Relaxed surfaces of Co6O12H5 (P-1)

Miller indices refer to the conventional cell with roughly a = 4.9 Å, b = 8.5 Å, c = 4.6 Å, alpha = 90.0°, beta = 110.8°, gamma = 90.0°. A slab's termination, or an adsorbate's site, needn't be the most stable one. Unless it was free, the lattice is the bulk crystal's, which may come from another functional.

A (001) slab with H added as an adsorbate (Co24H21O48, net moment 3 μB), relaxed in r2SCAN+U with the first 29 atoms held:
93
Lattice="9.8589 0 0 4.9261 8.5454 0 0 0 22.7464" pbc="T T F"
H 2.328 1.444 5.949
H 4.9 0.029 5.961
H 7.398 1.596 5.986
H 9.806 5.628 5.97
H 4.926 5.675 5.969
O 4.907 0.031 6.922
O 2.435 1.449 6.906
O 7.38 1.482 6.941
O 4.927 5.702 6.932
O 9.824 5.71 6.928
O 12.3 7.129 6.922
O 9.851 0.058 6.953
O 9.837 2.849 6.972
O 4.933 2.88 6.966
O 7.381 4.291 6.976
O 12.327 4.326 6.961
O 7.375 7.152 6.952
Co 5.738 1.49 7.923
Co 10.635 1.465 7.894
Co 3.272 2.912 7.883
Co 8.211 2.924 7.934
Co 5.77 4.251 7.915
Co 10.675 4.263 7.905
Co 8.167 5.704 7.908
Co 13.081 5.742 7.888
Co 10.713 7.149 7.895
Co 5.738 7.186 7.887
Co 8.154 8.53 7.901
Co 13.131 8.523 7.882
O 1.619 0.039 8.845
O 6.563 0.008 8.848
O 11.477 2.838 8.798
O 11.502 5.744 8.838
O 13.905 7.113 8.757
O 4.086 1.449 8.858
O 9.033 1.433 8.883
O 6.556 2.868 8.897
O 4.072 4.306 8.876
O 9.029 4.301 8.893
O 6.55 5.734 8.876
O 9.027 7.161 8.86
H 9.096 1.432 9.917
H 4.128 1.467 9.892
H 4.06 4.304 9.899
H 6.561 5.741 9.904
H 9.04 7.169 9.907
H 6.61 0.01 10.325
H 6.602 2.856 10.339
H 9.061 4.266 10.291
H 11.588 5.722 10.369
H 6.507 8.522 10.388
O 6.626 0.028 11.367
O 9.083 1.449 11.417
O 4.22 1.473 11.378
O 6.628 2.868 11.386
O 4.16 4.309 11.422
O 9.075 4.282 11.364
O 6.584 5.71 11.389
O 11.565 5.715 11.385
O 4.165 7.144 11.425
O 9.065 7.147 11.352
O 6.562 8.542 11.399
O 11.501 2.939 11.466
Co 7.469 1.488 12.346
Co 2.533 1.605 12.296
Co 7.468 4.317 12.348
Co 9.869 5.764 12.325
Co 7.422 7.086 12.34
Co 12.363 7.119 12.341
Co 9.903 8.521 12.322
Co 4.953 2.892 12.363
Co 9.851 2.873 12.382
Co 2.562 4.31 12.407
Co 4.95 5.772 12.363
Co 4.954 8.525 12.372
O 8.234 0.008 13.342
O 5.799 1.443 13.326
O 8.235 2.877 13.317
O 5.827 4.315 13.337
O 10.703 4.345 13.348
O 8.265 5.721 13.286
O 3.362 5.768 13.308
O 5.765 7.116 13.308
O 10.708 7.136 13.279
O 10.64 1.441 13.414
O 3.424 2.962 13.401
O 8.284 8.48 13.361
H 5.801 1.454 14.287
H 5.823 4.393 14.296
H 10.635 4.477 14.298
H 8.436 8.169 14.26
H 13.154 8.435 14.297
H 10.549 1.479 14.369

A (001) slab with H added as an adsorbate (Co24H21O48, net moment 1 μB), relaxed in r2SCAN+U with the first 29 atoms held:
93
Lattice="9.8589 0 0 4.9261 8.5454 0 0 0 22.7464" pbc="T T F"
H 2.328 1.444 5.949
H 4.9 0.029 5.961
H 7.398 1.596 5.986
H 9.806 5.628 5.97
H 4.926 5.675 5.969
O 4.907 0.031 6.922
O 2.435 1.449 6.906
O 7.38 1.482 6.941
O 4.927 5.702 6.932
O 9.824 5.71 6.928
O 12.3 7.129 6.922
O 9.851 0.058 6.953
O 9.837 2.849 6.972
O 4.933 2.88 6.966
O 7.381 4.291 6.976
O 12.327 4.326 6.961
O 7.375 7.152 6.952
Co 5.738 1.49 7.923
Co 10.635 1.465 7.894
Co 3.272 2.912 7.883
Co 8.211 2.924 7.934
Co 5.77 4.251 7.915
Co 10.675 4.263 7.905
Co 8.167 5.704 7.908
Co 13.081 5.742 7.888
Co 10.713 7.149 7.895
Co 5.738 7.186 7.887
Co 8.154 8.53 7.901
Co 13.131 8.523 7.882
O 13.909 7.115 8.749
O 6.564 0.008 8.848
O 11.477 2.84 8.804
O 11.499 5.744 8.84
O 1.624 0.041 8.853
O 4.081 1.447 8.859
O 9.035 1.431 8.877
O 6.555 2.867 8.896
O 4.073 4.303 8.873
O 9.028 4.303 8.886
O 6.552 5.734 8.881
O 9.025 7.161 8.857
H 9.105 1.406 9.91
H 4.072 1.464 9.877
H 4.064 4.288 9.902
H 6.58 5.732 9.918
H 9.036 7.154 9.887
H 6.59 2.849 10.324
H 9.063 4.266 10.312
H 11.542 8.525 10.329
H 1.638 0.027 10.392
H 11.593 5.713 10.37
O 1.687 -0.001 11.41
O 4.114 1.446 11.417
O 9.108 1.405 11.388
O 6.611 2.841 11.375
O 4.151 4.27 11.404
O 9.093 4.256 11.368
O 6.622 5.693 11.395
O 11.574 5.687 11.388
O 9.076 7.111 11.364
O 11.551 8.541 11.369
O 1.737 2.819 11.473
O 4.163 7.127 11.456
Co 7.487 1.459 12.319
Co 4.925 2.852 12.344
Co 7.48 4.278 12.344
Co 9.887 5.728 12.339
Co 7.473 7.05 12.336
Co 9.907 8.495 12.318
Co 0.056 0.015 12.363
Co 2.493 1.5 12.376
Co 9.909 2.808 12.356
Co 2.559 4.267 12.379
Co 4.936 5.704 12.352
Co 12.38 7.081 12.372
O 8.271 0.032 13.342
O 0.898 1.428 13.327
O 5.809 1.411 13.306
O 3.345 2.848 13.337
O 8.27 2.83 13.289
O 5.814 4.252 13.329
O 10.72 4.288 13.322
O 3.335 5.695 13.33
O 8.276 5.685 13.293
O 10.7 7.12 13.287
O 8.286 8.5 13.339
O 5.817 7.115 13.351
H 8.304 0.144 14.297
H 5.821 1.408 14.267
H 5.798 4.23 14.289
H 10.695 4.317 14.283
H 5.833 7.118 14.311
H 8.421 8.367 14.283

A (001) slab with H added as an adsorbate (Co24H21O48, net moment 3 μB), relaxed in r2SCAN+U with the first 29 atoms held:
93
Lattice="9.8589 0 0 4.9261 8.5454 0 0 0 22.7464" pbc="T T F"
H 2.328 1.444 5.949
H 4.9 0.029 5.961
H 7.398 1.596 5.986
H 9.806 5.628 5.97
H 4.926 5.675 5.969
O 4.907 0.031 6.922
O 2.435 1.449 6.906
O 7.38 1.482 6.941
O 4.927 5.702 6.932
O 9.824 5.71 6.928
O 12.3 7.129 6.922
O 9.851 0.058 6.953
O 9.837 2.849 6.972
O 4.933 2.88 6.966
O 7.381 4.291 6.976
O 12.327 4.326 6.961
O 7.375 7.152 6.952
Co 5.738 1.49 7.923
Co 10.635 1.465 7.894
Co 3.272 2.912 7.883
Co 8.211 2.924 7.934
Co 5.77 4.251 7.915
Co 10.675 4.263 7.905
Co 8.167 5.704 7.908
Co 13.081 5.742 7.888
Co 10.713 7.149 7.895
Co 5.738 7.186 7.887
Co 8.154 8.53 7.901
Co 13.131 8.523 7.882
O 11.476 2.841 8.804
O 11.5 5.745 8.84
O 13.908 7.111 8.754
O 1.623 0.043 8.855
O 6.563 0.008 8.851
O 4.081 1.449 8.86
O 9.034 1.431 8.879
O 6.556 2.867 8.897
O 4.069 4.298 8.865
O 9.028 4.303 8.887
O 6.556 5.734 8.88
O 9.027 7.161 8.858
H 9.103 1.418 9.91
H 4.07 1.468 9.878
H 4.046 4.238 9.909
H 6.601 5.736 9.916
H 9.037 7.163 9.89
H 6.594 2.854 10.33
H 9.065 4.282 10.316
H 11.539 8.544 10.341
H 1.629 0.059 10.4
H 11.582 5.74 10.365
O 4.125 4.188 11.34
O 1.676 0.034 11.418
O 6.611 0.032 11.381
O 4.108 1.448 11.419
O 9.102 1.455 11.405
O 6.612 2.856 11.38
O 9.096 4.283 11.372
O 6.647 5.71 11.392
O 11.568 5.715 11.384
O 9.075 7.136 11.367
O 13.974 7.276 11.441
O 1.727 2.84 11.475
Co 7.485 1.492 12.338
Co 4.924 2.846 12.345
Co 4.884 5.756 12.253
Co 9.883 5.755 12.344
Co 7.474 7.085 12.346
Co 9.897 8.518 12.329
Co 0.053 0.083 12.391
Co 2.488 1.524 12.379
Co 9.909 2.845 12.37
Co 2.552 4.278 12.364
Co 7.484 4.293 12.356
Co 12.351 7.132 12.382
O 5.803 1.425 13.323
O 0.908 1.478 13.348
O 3.339 2.866 13.332
O 8.273 2.862 13.305
O 5.836 4.223 13.349
O 10.728 4.322 13.323
O 3.304 5.723 13.334
O 8.276 5.713 13.301
O 10.689 7.144 13.301
O 8.282 8.528 13.344
O 8.264 0.079 13.373
O 5.854 7.21 13.385
H 8.29 0.189 14.328
H 5.797 1.435 14.284
H 5.882 4.168 14.306
H 10.729 4.362 14.284
H 5.938 7.238 14.341
H 8.394 8.403 14.291

A (001) slab with H added as an adsorbate (Co24H21O48, net moment 1 μB), relaxed in r2SCAN+U with the first 29 atoms held:
93
Lattice="9.8589 0 0 4.9261 8.5454 0 0 0 22.7464" pbc="T T F"
H 2.328 1.444 5.949
H 4.9 0.029 5.961
H 7.398 1.596 5.986
H 9.806 5.628 5.97
H 4.926 5.675 5.969
O 4.907 0.031 6.922
O 2.435 1.449 6.906
O 7.38 1.482 6.941
O 4.927 5.702 6.932
O 9.824 5.71 6.928
O 12.3 7.129 6.922
O 9.851 0.058 6.953
O 9.837 2.849 6.972
O 4.933 2.88 6.966
O 7.381 4.291 6.976
O 12.327 4.326 6.961
O 7.375 7.152 6.952
Co 5.738 1.49 7.923
Co 10.635 1.465 7.894
Co 3.272 2.912 7.883
Co 8.211 2.924 7.934
Co 5.77 4.251 7.915
Co 10.675 4.263 7.905
Co 8.167 5.704 7.908
Co 13.081 5.742 7.888
Co 10.713 7.149 7.895
Co 5.738 7.186 7.887
Co 8.154 8.53 7.901
Co 13.131 8.523 7.882
O 1.623 0.046 8.837
O 11.479 2.843 8.819
O 13.933 7.151 8.757
O 6.566 0.01 8.854
O 4.085 1.44 8.857
O 9.032 1.44 8.87
O 6.56 2.866 8.894
O 4.076 4.298 8.864
O 9.021 4.303 8.896
O 6.553 5.737 8.876
O 11.479 5.736 8.85
O 9.019 7.16 8.86
H 4.095 1.441 9.883
H 9.059 1.438 9.936
H 4.054 4.266 9.9
H 9.033 7.175 9.898
H 9.024 4.303 9.971
H 6.572 5.734 9.95
H 1.627 0.032 10.319
H 6.556 0 10.337
H 6.568 2.847 10.321
H 11.532 5.728 10.312
O 1.654 0.018 11.337
O 9.026 1.445 11.323
O 9.037 4.306 11.331
O 6.586 5.702 11.329
O 6.559 0.011 11.382
O 4.123 1.423 11.388
O 6.572 2.851 11.369
O 4.099 4.248 11.356
O 11.514 5.708 11.353
O 13.955 7.12 11.357
O 9.057 7.157 11.365
O 11.506 2.864 11.462
Co 4.908 0.01 12.335
Co 2.442 1.488 12.316
Co 7.447 1.478 12.315
Co 9.843 2.829 12.276
Co 4.878 2.861 12.325
Co 2.517 4.273 12.319
Co 7.44 4.301 12.312
Co 4.92 5.741 12.276
Co 9.801 5.71 12.299
Co 7.372 7.082 12.301
Co 12.382 7.08 12.311
Co 4.957 8.544 12.273
O 10.667 1.431 13.238
O 5.747 7.132 13.231
O 3.255 0.006 13.302
O 8.259 0.009 13.291
O 5.766 1.449 13.328
O 3.288 2.861 13.289
O 8.248 2.855 13.253
O 5.76 4.299 13.283
O 10.659 4.277 13.278
O 3.299 5.702 13.263
O 8.217 5.708 13.262
O 10.676 7.11 13.315
H 8.467 0.008 14.23
H 10.601 4.166 14.231
H 5.732 4.421 14.236
H 5.75 1.538 14.284
H 10.633 7.018 14.27
H 8.066 8.534 14.256

A (001) slab with H added as an adsorbate (Co24H21O48, net moment 3 μB), relaxed in r2SCAN+U with the first 29 atoms held:
93
Lattice="9.8589 0 0 4.9261 8.5454 0 0 0 22.7464" pbc="T T F"
H 2.328 1.444 5.949
H 4.9 0.029 5.961
H 7.398 1.596 5.986
H 9.806 5.628 5.97
H 4.926 5.675 5.969
O 4.907 0.031 6.922
O 2.435 1.449 6.906
O 7.38 1.482 6.941
O 4.927 5.702 6.932
O 9.824 5.71 6.928
O 12.3 7.129 6.922
O 9.851 0.058 6.953
O 9.837 2.849 6.972
O 4.933 2.88 6.966
O 7.381 4.291 6.976
O 12.327 4.326 6.961
O 7.375 7.152 6.952
Co 5.738 1.49 7.923
Co 10.635 1.465 7.894
Co 3.272 2.912 7.883
Co 8.211 2.924 7.934
Co 5.77 4.251 7.915
Co 10.675 4.263 7.905
Co 8.167 5.704 7.908
Co 13.081 5.742 7.888
Co 10.713 7.149 7.895
Co 5.738 7.186 7.887
Co 8.154 8.53 7.901
Co 13.131 8.523 7.882
O 1.621 0.042 8.845
O 6.569 0.007 8.84
O 11.477 2.84 8.8
O 11.504 5.744 8.843
O 13.907 7.112 8.758
O 9.034 1.432 8.877
O 4.078 1.452 8.858
O 6.555 2.868 8.897
O 4.073 4.303 8.876
O 9.029 4.303 8.895
O 6.55 5.734 8.874
O 9.023 7.156 8.866
H 9.089 1.426 9.926
H 4.053 1.498 9.878
H 4.054 4.297 9.897
H 6.556 5.737 9.901
H 9.01 7.106 9.935
H 9.049 4.3 10.248
H 1.623 0.044 10.346
H 6.573 2.851 10.34
H 11.589 5.732 10.39
H 11.664 8.521 10.376
O 9.066 4.285 11.344
O 9.003 7.042 11.338
O 1.666 0.026 11.367
O 6.723 0 11.394
O 9.085 1.437 11.37
O 4.047 1.55 11.402
O 6.587 2.853 11.387
O 4.143 4.297 11.428
O 6.563 5.692 11.388
O 11.56 5.712 11.407
O 4.147 7.118 11.434
O 1.719 2.876 11.455
Co 0.058 0.013 12.339
Co 4.914 0.015 12.332
Co 2.459 1.526 12.346
Co 7.49 1.49 12.348
Co 9.892 2.827 12.33
Co 7.459 4.291 12.337
Co 9.831 5.701 12.327
Co 7.389 7.072 12.338
Co 4.909 2.882 12.374
Co 2.543 4.277 12.392
Co 4.949 5.758 12.369
Co 12.422 7.095 12.377
O 0.867 1.437 13.295
O 3.312 2.871 13.348
O 8.27 2.877 13.288
O 5.818 4.293 13.345
O 10.698 4.275 13.329
O 3.366 5.723 13.336
O 8.24 5.691 13.287
O 5.754 7.121 13.297
O 3.147 0.002 13.398
O 8.296 0.03 13.355
O 5.843 1.523 13.396
O 10.745 7.036 13.379
H 2.787 0.011 14.29
H 8.46 0.046 14.303
H 5.921 1.749 14.326
H 10.623 4.173 14.282
H 5.848 4.396 14.301
H 10.767 6.843 14.319

A (001) slab with H added as an adsorbate (Co24H21O48, net moment 1 μB), relaxed in r2SCAN+U with the first 29 atoms held:
93
Lattice="9.8589 0 0 4.9261 8.5454 0 0 0 22.7464" pbc="T T F"
H 2.328 1.444 5.949
H 4.9 0.029 5.961
H 7.398 1.596 5.986
H 9.806 5.628 5.97
H 4.926 5.675 5.969
O 4.907 0.031 6.922
O 2.435 1.449 6.906
O 7.38 1.482 6.941
O 4.927 5.702 6.932
O 9.824 5.71 6.928
O 12.3 7.129 6.922
O 9.851 0.058 6.953
O 9.837 2.849 6.972
O 4.933 2.88 6.966
O 7.381 4.291 6.976
O 12.327 4.326 6.961
O 7.375 7.152 6.952
Co 5.738 1.49 7.923
Co 10.635 1.465 7.894
Co 3.272 2.912 7.883
Co 8.211 2.924 7.934
Co 5.77 4.251 7.915
Co 10.675 4.263 7.905
Co 8.167 5.704 7.908
Co 13.081 5.742 7.888
Co 10.713 7.149 7.895
Co 5.738 7.186 7.887
Co 8.154 8.53 7.901
Co 13.131 8.523 7.882
O 1.623 0.038 8.843
O 11.472 2.836 8.785
O 11.503 5.746 8.844
O 13.907 7.113 8.756
O 6.561 0.006 8.859
O 4.082 1.447 8.861
O 9.033 1.432 8.875
O 6.555 2.868 8.896
O 4.073 4.304 8.875
O 9.029 4.306 8.891
O 6.552 5.733 8.875
O 9.028 7.16 8.862
H 4.101 1.446 9.888
H 9.09 1.421 9.929
H 4.059 4.291 9.902
H 6.563 5.736 9.901
H 9.049 7.17 9.89
H 6.597 2.846 10.324
H 9.063 4.315 10.257
H 1.647 0.025 10.363
H 11.589 5.728 10.394
H 11.515 8.519 10.362
O 9.085 4.305 11.344
O 1.694 0.006 11.378
O 4.169 1.415 11.404
O 9.09 1.425 11.356
O 6.618 2.844 11.375
O 1.732 2.869 11.435
O 4.163 4.272 11.411
O 6.591 5.695 11.387
O 11.568 5.707 11.411
O 4.147 7.103 11.422
O 9.088 7.141 11.393
O 11.532 8.534 11.405
Co 0.076 0.01 12.328
Co 7.499 1.477 12.328
Co 4.925 2.845 12.348
Co 9.927 2.813 12.319
Co 7.477 4.281 12.333
Co 9.852 5.708 12.331
Co 7.42 7.071 12.338
Co 4.948 0.002 12.351
Co 2.493 1.484 12.363
Co 2.558 4.242 12.386
Co 4.961 5.745 12.356
Co 12.429 7.09 12.367
O 8.297 0.026 13.335
O 0.86 1.43 13.29
O 5.806 1.434 13.338
O 3.355 2.845 13.338
O 8.271 2.854 13.271
O 5.823 4.27 13.325
O 10.707 4.272 13.323
O 3.386 5.732 13.32
O 8.263 5.689 13.288
O 5.782 7.109 13.279
O 8.237 8.521 13.332
O 10.712 7.098 13.35
H 8.483 0.067 14.278
H 5.773 1.524 14.294
H 10.617 4.157 14.273
H 5.833 4.359 14.283
H 10.647 7.008 14.305
H 8.152 8.509 14.29

A (001) slab with H added as an adsorbate (Co24H21O48, net moment 1 μB), relaxed in r2SCAN+U with the first 29 atoms held:
93
Lattice="9.8589 0 0 4.9261 8.5454 0 0 0 22.7464" pbc="T T F"
H 2.328 1.444 5.949
H 4.9 0.029 5.961
H 7.398 1.596 5.986
H 9.806 5.628 5.97
H 4.926 5.675 5.969
O 4.907 0.031 6.922
O 2.435 1.449 6.906
O 7.38 1.482 6.941
O 4.927 5.702 6.932
O 9.824 5.71 6.928
O 12.3 7.129 6.922
O 9.851 0.058 6.953
O 9.837 2.849 6.972
O 4.933 2.88 6.966
O 7.381 4.291 6.976
O 12.327 4.326 6.961
O 7.375 7.152 6.952
Co 5.738 1.49 7.923
Co 10.635 1.465 7.894
Co 3.272 2.912 7.883
Co 8.211 2.924 7.934
Co 5.77 4.251 7.915
Co 10.675 4.263 7.905
Co 8.167 5.704 7.908
Co 13.081 5.742 7.888
Co 10.713 7.149 7.895
Co 5.738 7.186 7.887
Co 8.154 8.53 7.901
Co 13.131 8.523 7.882
O 1.624 0.033 8.848
O 6.562 0.007 8.85
O 11.469 2.835 8.777
O 11.501 5.747 8.844
O 13.907 7.112 8.755
O 4.083 1.449 8.859
O 9.034 1.432 8.875
O 6.555 2.869 8.903
O 4.072 4.304 8.87
O 9.028 4.304 8.89
O 6.551 5.732 8.877
O 9.028 7.16 8.861
H 9.096 1.422 9.921
H 4.098 1.459 9.901
H 4.062 4.289 9.902
H 6.57 5.732 9.898
H 9.044 7.16 9.891
H 6.615 2.866 10.29
H 9.051 4.29 10.312
H 11.548 5.731 10.342
H 6.581 8.531 10.341
H 11.534 8.531 10.319
O 6.625 0 11.363
O 4.16 1.428 11.372
O 9.097 1.425 11.366
O 1.709 2.858 11.42
O 6.636 2.854 11.362
O 4.162 4.271 11.383
O 9.077 4.288 11.374
O 6.607 5.693 11.406
O 11.549 5.705 11.371
O 4.161 7.104 11.418
O 9.077 7.12 11.38
O 6.621 8.528 11.367
Co 0.073 0.007 12.333
Co 2.498 1.481 12.341
Co 7.494 1.461 12.316
Co 4.919 2.84 12.322
Co 9.93 2.803 12.341
Co 2.553 4.243 12.347
Co 7.461 4.239 12.336
Co 4.942 5.744 12.343
Co 9.924 5.744 12.327
Co 7.402 7.106 12.328
Co 12.382 7.097 12.347
Co 9.906 8.516 12.322
O 8.28 0.017 13.312
O 0.872 1.419 13.294
O 5.809 1.42 13.301
O 8.254 2.84 13.288
O 3.348 2.851 13.306
O 5.801 4.248 13.322
O 10.745 4.288 13.316
O 3.368 5.72 13.288
O 8.27 5.69 13.318
O 5.786 7.11 13.286
O 10.723 7.117 13.29
O 8.25 8.529 13.313
H 3.24 0.031 14.269
H 8.37 0.032 14.27
H 5.812 1.414 14.262
H 5.719 4.257 14.28
H 10.84 4.276 14.273
H 8.302 5.702 14.278

A (001) slab with H added as an adsorbate (Co24H21O48, net moment 3 μB), relaxed in r2SCAN+U with the first 29 atoms held:
93
Lattice="9.8589 0 0 4.9261 8.5454 0 0 0 22.7464" pbc="T T F"
H 2.328 1.444 5.949
H 4.9 0.029 5.961
H 7.398 1.596 5.986
H 9.806 5.628 5.97
H 4.926 5.675 5.969
O 4.907 0.031 6.922
O 2.435 1.449 6.906
O 7.38 1.482 6.941
O 4.927 5.702 6.932
O 9.824 5.71 6.928
O 12.3 7.129 6.922
O 9.851 0.058 6.953
O 9.837 2.849 6.972
O 4.933 2.88 6.966
O 7.381 4.291 6.976
O 12.327 4.326 6.961
O 7.375 7.152 6.952
Co 5.738 1.49 7.923
Co 10.635 1.465 7.894
Co 3.272 2.912 7.883
Co 8.211 2.924 7.934
Co 5.77 4.251 7.915
Co 10.675 4.263 7.905
Co 8.167 5.704 7.908
Co 13.081 5.742 7.888
Co 10.713 7.149 7.895
Co 5.738 7.186 7.887
Co 8.154 8.53 7.901
Co 13.131 8.523 7.882
O 6.564 0.009 8.847
O 11.478 2.84 8.801
O 11.508 5.745 8.829
O 13.905 7.114 8.762
O 1.623 0.039 8.854
O 4.081 1.449 8.856
O 9.034 1.431 8.878
O 6.555 2.869 8.907
O 4.073 4.303 8.874
O 9.027 4.3 8.882
O 6.549 5.732 8.878
O 9.024 7.165 8.87
H 9.093 1.42 9.923
H 4.073 1.462 9.877
H 4.064 4.292 9.901
H 6.561 5.731 9.896
H 9.006 7.203 9.955
H 1.642 0.006 10.336
H 6.596 2.86 10.297
H 11.543 8.529 10.311
H 9.012 4.216 10.362
H 11.706 5.707 10.37
O 8.992 7.203 11.334
O 6.628 0.001 11.356
O 9.088 1.417 11.376
O 4.111 1.457 11.397
O 6.609 2.841 11.371
O 9.032 4.215 11.398
O 4.165 4.269 11.406
O 6.58 5.683 11.42
O 11.672 5.678 11.373
O 4.181 7.11 11.434
O 6.601 8.544 11.368
O 1.733 2.83 11.456
Co 2.482 1.497 12.334
Co 7.482 1.452 12.323
Co 4.915 2.841 12.344
Co 7.374 7.101 12.339
Co 4.991 8.542 12.348
Co 9.902 8.516 12.318
Co 9.907 2.794 12.362
Co 2.568 4.249 12.379
Co 7.428 4.229 12.361
Co 4.935 5.743 12.365
Co 9.922 5.761 12.402
Co 12.391 7.108 12.358
O 8.286 0.029 13.322
O 0.905 1.405 13.304
O 5.807 1.422 13.305
O 3.339 2.822 13.329
O 8.251 2.822 13.306
O 3.367 5.714 13.317
O 5.761 7.112 13.312
O 8.225 8.538 13.321
O 5.771 4.234 13.35
O 10.794 4.167 13.404
O 8.111 5.682 13.402
O 10.79 7.252 13.351
H 3.239 0.018 14.281
H 8.322 0.025 14.283
H 5.827 1.356 14.264
H 10.937 3.904 14.319
H 5.7 4.233 14.309
H 7.888 5.677 14.337

A (001) slab with H added as an adsorbate (Co24H21O48, net moment 1 μB), relaxed in r2SCAN+U with the first 29 atoms held:
93
Lattice="9.8589 0 0 4.9261 8.5454 0 0 0 22.7464" pbc="T T F"
H 2.328 1.444 5.949
H 4.9 0.029 5.961
H 7.398 1.596 5.986
H 9.806 5.628 5.97
H 4.926 5.675 5.969
O 4.907 0.031 6.922
O 2.435 1.449 6.906
O 7.38 1.482 6.941
O 4.927 5.702 6.932
O 9.824 5.71 6.928
O 12.3 7.129 6.922
O 9.851 0.058 6.953
O 9.837 2.849 6.972
O 4.933 2.88 6.966
O 7.381 4.291 6.976
O 12.327 4.326 6.961
O 7.375 7.152 6.952
Co 5.738 1.49 7.923
Co 10.635 1.465 7.894
Co 3.272 2.912 7.883
Co 8.211 2.924 7.934
Co 5.77 4.251 7.915
Co 10.675 4.263 7.905
Co 8.167 5.704 7.908
Co 13.081 5.742 7.888
Co 10.713 7.149 7.895
Co 5.738 7.186 7.887
Co 8.154 8.53 7.901
Co 13.131 8.523 7.882
O 13.929 7.151 8.723
O 6.56 0.011 8.847
O 11.483 2.891 8.774
O 1.629 0.014 8.856
O 4.086 1.444 8.86
O 9.018 1.434 8.868
O 6.55 2.867 8.917
O 4.081 4.305 8.863
O 9.028 4.305 8.885
O 6.551 5.723 8.878
O 11.487 5.749 8.853
O 9.026 7.156 8.856
H 4.104 1.446 9.912
H 9.052 1.42 9.905
H 4.077 4.286 9.89
H 6.561 5.721 9.899
H 9.031 7.154 9.884
H 6.567 2.861 9.98
H 9.027 4.285 10.293
H 11.511 5.739 10.265
H 6.569 8.51 10.263
H 11.51 8.538 10.309
O 4.147 1.419 11.349
O 11.516 5.706 11.327
O 6.592 8.513 11.323
O 9.052 1.416 11.352
O 1.676 2.846 11.359
O 6.611 2.844 11.376
O 4.156 4.263 11.362
O 9.042 4.28 11.358
O 6.578 5.673 11.398
O 4.13 7.093 11.377
O 9.049 7.115 11.368
O 11.522 8.544 11.355
Co 2.468 1.471 12.278
Co 7.458 1.461 12.316
Co 4.912 2.833 12.306
Co 9.889 2.794 12.298
Co 2.529 4.243 12.283
Co 7.429 4.22 12.335
Co 4.917 5.73 12.323
Co 9.898 5.736 12.305
Co 7.373 7.098 12.306
Co 12.352 7.084 12.315
Co 4.967 8.539 12.293
Co 9.882 8.505 12.309
O 0.851 1.412 13.237
O 3.331 5.699 13.248
O 5.776 1.407 13.301
O 3.303 2.844 13.25
O 8.246 2.832 13.283
O 5.765 4.244 13.325
O 10.729 4.27 13.266
O 8.25 5.694 13.312
O 5.751 7.106 13.254
O 10.7 7.11 13.27
O 8.213 8.539 13.285
O 13.188 8.535 13.29
H 3.198 0.04 14.242
H 10.832 4.236 14.222
H 13.295 8.52 14.246
H 5.77 1.399 14.262
H 5.674 4.26 14.282
H 8.288 5.71 14.273

A (001) slab with H added as an adsorbate (Co24H21O48, net moment 3 μB), relaxed in r2SCAN+U with the first 29 atoms held:
93
Lattice="9.8589 0 0 4.9261 8.5454 0 0 0 22.7464" pbc="T T F"
H 2.328 1.444 5.949
H 4.9 0.029 5.961
H 7.398 1.596 5.986
H 9.806 5.628 5.97
H 4.926 5.675 5.969
O 4.907 0.031 6.922
O 2.435 1.449 6.906
O 7.38 1.482 6.941
O 4.927 5.702 6.932
O 9.824 5.71 6.928
O 12.3 7.129 6.922
O 9.851 0.058 6.953
O 9.837 2.849 6.972
O 4.933 2.88 6.966
O 7.381 4.291 6.976
O 12.327 4.326 6.961
O 7.375 7.152 6.952
Co 5.738 1.49 7.923
Co 10.635 1.465 7.894
Co 3.272 2.912 7.883
Co 8.211 2.924 7.934
Co 5.77 4.251 7.915
Co 10.675 4.263 7.905
Co 8.167 5.704 7.908
Co 13.081 5.742 7.888
Co 10.713 7.149 7.895
Co 5.738 7.186 7.887
Co 8.154 8.53 7.901
Co 13.131 8.523 7.882
O 1.625 0.043 8.839
O 11.475 2.838 8.794
O 11.504 5.745 8.839
O 13.906 7.113 8.761
O 6.563 0.007 8.851
O 9.033 1.431 8.883
O 4.08 1.45 8.865
O 6.555 2.868 8.897
O 4.072 4.305 8.876
O 9.029 4.301 8.892
O 6.551 5.733 8.875
O 9.027 7.16 8.859
H 9.095 1.414 9.914
H 4.077 1.476 9.895
H 4.053 4.294 9.898
H 6.559 5.734 9.903
H 9.042 7.161 9.902
H 6.588 2.847 10.337
H 9.067 4.252 10.285
H 11.529 8.534 10.329
H 1.754 0.095 10.379
H 11.59 5.714 10.383
O 6.609 0.007 11.372
O 1.789 0.064 11.385
O 9.084 1.413 11.422
O 4.135 1.468 11.413
O 6.607 2.848 11.384
O 4.148 4.281 11.425
O 9.084 4.253 11.36
O 6.581 5.694 11.386
O 11.564 5.692 11.396
O 4.122 7.104 11.443
O 9.075 7.126 11.353
O 1.714 2.86 11.497
Co 7.468 4.29 12.34
Co 9.867 5.74 12.327
Co 7.439 7.074 12.322
Co 4.983 8.497 12.35
Co 9.892 8.511 12.319
Co 2.552 1.505 12.406
Co 7.458 1.468 12.352
Co 9.894 2.845 12.374
Co 4.923 2.863 12.366
Co 2.547 4.263 12.407
Co 4.935 5.733 12.363
Co 12.342 7.102 12.373
O 5.782 1.429 13.322
O 8.245 2.857 13.307
O 5.82 4.287 13.336
O 10.701 4.32 13.346
O 3.36 5.737 13.322
O 8.256 5.697 13.277
O 5.787 7.101 13.283
O 10.686 7.119 13.285
O 8.286 8.488 13.341
O 8.132 0.013 13.405
O 0.885 1.449 13.414
O 3.362 2.878 13.379
H 5.798 1.437 14.283
H 5.837 4.38 14.294
H 10.627 4.432 14.298
H 8.39 8.287 14.276
H 0.897 1.522 14.372
H 12.914 8.511 14.354
